Relaxed structures from a DFT study of one V atom on free-standing pristine graphene

They can include metastable forms and reference structures, such as a clean host or a free molecule. Learned potentials proposed many of the starting structures, and made any amorphous part.

A slab (C72V, net moment 3 μB), relaxed in r2SCAN+rVV10:
73
Lattice="14.7285 0 0 -7.3642 12.7552 0 0 0 14" pbc="T T F"
C 1.238 0.712 6.038
C 13.496 0.711 6.03
C 0.003 1.426 6.033
C 2.464 1.421 6.043
C 0.002 2.846 6.048
C 2.459 2.838 6.042
C 4.912 2.834 6.049
C -1.227 3.546 6.048
C 1.231 3.548 6.046
C 3.684 3.544 6.045
C 6.137 3.542 6.05
C -1.227 4.962 6.05
C 1.23 4.963 6.048
C 3.684 4.961 6.047
C 6.138 4.959 6.049
C 2.456 5.67 6.047
C 4.91 5.668 6.047
C 7.365 5.668 6.05
C 2.455 7.085 6.049
C 4.909 7.084 6.046
C 7.365 7.083 6.048
C 3.682 7.792 6.047
C 6.136 7.792 6.045
C 3.681 9.208 6.048
C 6.135 9.206 6.041
C 8.594 9.206 6.05
C 4.907 9.915 6.046
C 7.365 9.909 6.042
C 7.366 11.326 6.036
C -6.129 12.042 6.048
C 3.679 12.044 6.05
C 6.131 12.039 6.034
C 3.688 0.708 6.051
C 6.139 0.707 6.054
C 8.591 0.708 6.053
C 11.043 0.709 6.052
C 4.913 1.416 6.051
C 7.365 1.417 6.053
C 9.817 1.417 6.053
C 12.263 1.423 6.056
C 7.365 2.833 6.052
C 9.818 2.834 6.054
C 12.271 2.836 6.051
C 8.591 3.543 6.053
C 11.045 3.544 6.052
C 8.592 4.959 6.052
C 11.046 4.96 6.052
C -2.454 5.669 6.052
C 0.001 5.67 6.05
C 9.819 5.668 6.052
C -2.453 7.085 6.054
C 0.001 7.085 6.052
C 9.821 7.084 6.053
C -3.68 7.793 6.054
C -1.226 7.794 6.054
C 1.228 7.794 6.051
C 8.593 7.791 6.05
C -3.679 9.209 6.055
C -1.226 9.21 6.055
C 1.228 9.211 6.053
C -4.906 9.917 6.053
C -2.452 9.919 6.056
C 0.001 9.92 6.055
C 2.454 9.918 6.051
C -4.9 11.332 6.052
C -2.451 11.336 6.055
C 0.002 11.336 6.055
C 2.453 11.336 6.052
C 4.9 11.33 6.05
C -3.677 12.045 6.054
C -1.225 12.046 6.055
C 1.227 12.046 6.053
V 14.568 0.089 7.97

A slab (C72V, net moment 3 μB), relaxed in r2SCAN+rVV10:
73
Lattice="14.7285 0 0 -7.3642 12.7552 0 0 0 14" pbc="T T F"
C 11.051 0.695 6.044
C 13.512 0.691 6.034
C 0.019 1.406 6.031
C 12.277 1.404 6.037
C 0.02 2.833 6.034
C 12.281 2.83 6.049
C -1.215 3.545 6.037
C -1.214 4.962 6.044
C 1.244 4.957 6.049
C 0.016 5.665 6.044
C 0.015 7.08 6.049
C 2.467 11.327 6.049
C 4.921 11.324 6.049
C 3.693 12.034 6.044
C 1.252 0.694 6.059
C 3.699 0.699 6.057
C 6.151 0.7 6.058
C 8.603 0.7 6.055
C 2.472 1.407 6.055
C 4.924 1.409 6.058
C 7.376 1.409 6.057
C 9.828 1.408 6.053
C 2.472 2.828 6.052
C 4.924 2.826 6.057
C 7.376 2.826 6.059
C 9.828 2.827 6.056
C 1.251 3.541 6.051
C 3.698 3.535 6.055
C 6.15 3.535 6.059
C 8.602 3.535 6.059
C 11.051 3.54 6.054
C 3.697 4.953 6.055
C 6.15 4.952 6.059
C 8.604 4.953 6.06
C 11.057 4.955 6.056
C -2.443 5.665 6.053
C 2.47 5.663 6.052
C 4.923 5.661 6.058
C 7.377 5.661 6.06
C 9.83 5.663 6.059
C -2.442 7.08 6.055
C 2.469 7.079 6.052
C 4.923 7.078 6.057
C 7.377 7.078 6.059
C 9.832 7.079 6.059
C -3.67 7.788 6.058
C -1.214 7.788 6.052
C 1.242 7.788 6.051
C 3.696 7.786 6.054
C 6.15 7.786 6.058
C 8.604 7.787 6.059
C -3.668 9.204 6.058
C -1.213 9.204 6.055
C 1.241 9.204 6.052
C 3.695 9.202 6.052
C 6.15 9.202 6.055
C 8.606 9.203 6.058
C -4.895 9.911 6.058
C -2.441 9.912 6.058
C 0.014 9.912 6.054
C 2.468 9.911 6.051
C 4.922 9.909 6.052
C 7.378 9.91 6.055
C -4.894 11.327 6.057
C -2.44 11.329 6.059
C 0.014 11.329 6.055
C 7.378 11.325 6.052
C -6.12 12.035 6.055
C -3.667 12.037 6.059
C -1.214 12.038 6.057
C 1.239 12.037 6.052
C 6.15 12.026 6.051
V -1.057 2.026 7.969

A slab (C72V, net moment 3 μB), relaxed in r2SCAN+rVV10:
73
Lattice="14.7285 0 0 -7.3642 12.7552 0 0 0 14" pbc="T T F"
C 1.22 0.689 6.035
C -0.016 1.403 6.036
C 2.457 1.401 6.038
C -0.018 2.829 6.038
C 2.454 2.827 6.047
C -1.246 3.537 6.05
C 1.219 3.539 6.049
C 3.684 0.69 6.051
C 6.131 0.696 6.058
C 8.583 0.695 6.061
C 11.034 0.695 6.062
C 13.481 0.69 6.063
C 4.907 1.404 6.055
C 7.357 1.405 6.059
C 9.809 1.405 6.06
C 12.26 1.404 6.057
C 4.906 2.822 6.054
C 7.357 2.822 6.06
C 9.809 2.821 6.059
C 12.26 2.823 6.051
C 3.682 3.536 6.053
C 6.131 3.531 6.059
C 8.583 3.531 6.06
C 11.035 3.531 6.055
C 6.13 4.949 6.062
C 8.583 4.948 6.062
C 11.036 4.949 6.058
C -1.239 4.952 6.055
C 1.218 4.958 6.055
C 3.676 4.951 6.061
C -2.465 5.659 6.058
C -0.011 5.661 6.056
C 2.447 5.661 6.062
C 4.902 5.659 6.064
C 7.356 5.657 6.064
C 9.81 5.656 6.061
C -2.464 7.075 6.06
C -0.01 7.077 6.06
C 2.447 7.076 6.064
C 4.901 7.075 6.067
C 7.356 7.074 6.066
C 9.81 7.074 6.063
C -3.692 7.782 6.062
C -1.237 7.784 6.061
C 1.218 7.784 6.063
C 3.674 7.784 6.067
C 6.129 7.782 6.068
C 8.583 7.781 6.066
C -3.69 9.198 6.061
C -1.236 9.2 6.061
C 1.218 9.2 6.065
C 3.673 9.2 6.068
C 6.128 9.199 6.068
C 8.583 9.198 6.066
C -4.918 9.905 6.062
C -2.463 9.907 6.06
C -0.009 9.909 6.063
C 2.446 9.909 6.067
C 4.9 9.908 6.068
C 7.355 9.906 6.067
C -4.917 11.321 6.058
C -2.462 11.324 6.056
C -0.009 11.326 6.062
C 2.445 11.325 6.066
C 4.899 11.324 6.066
C 7.355 11.321 6.064
C -6.146 12.021 6.064
C -3.688 12.031 6.052
C -1.234 12.033 6.059
C 1.218 12.034 6.063
C 3.672 12.034 6.066
C 6.125 12.032 6.064
V 1.149 1.96 7.965
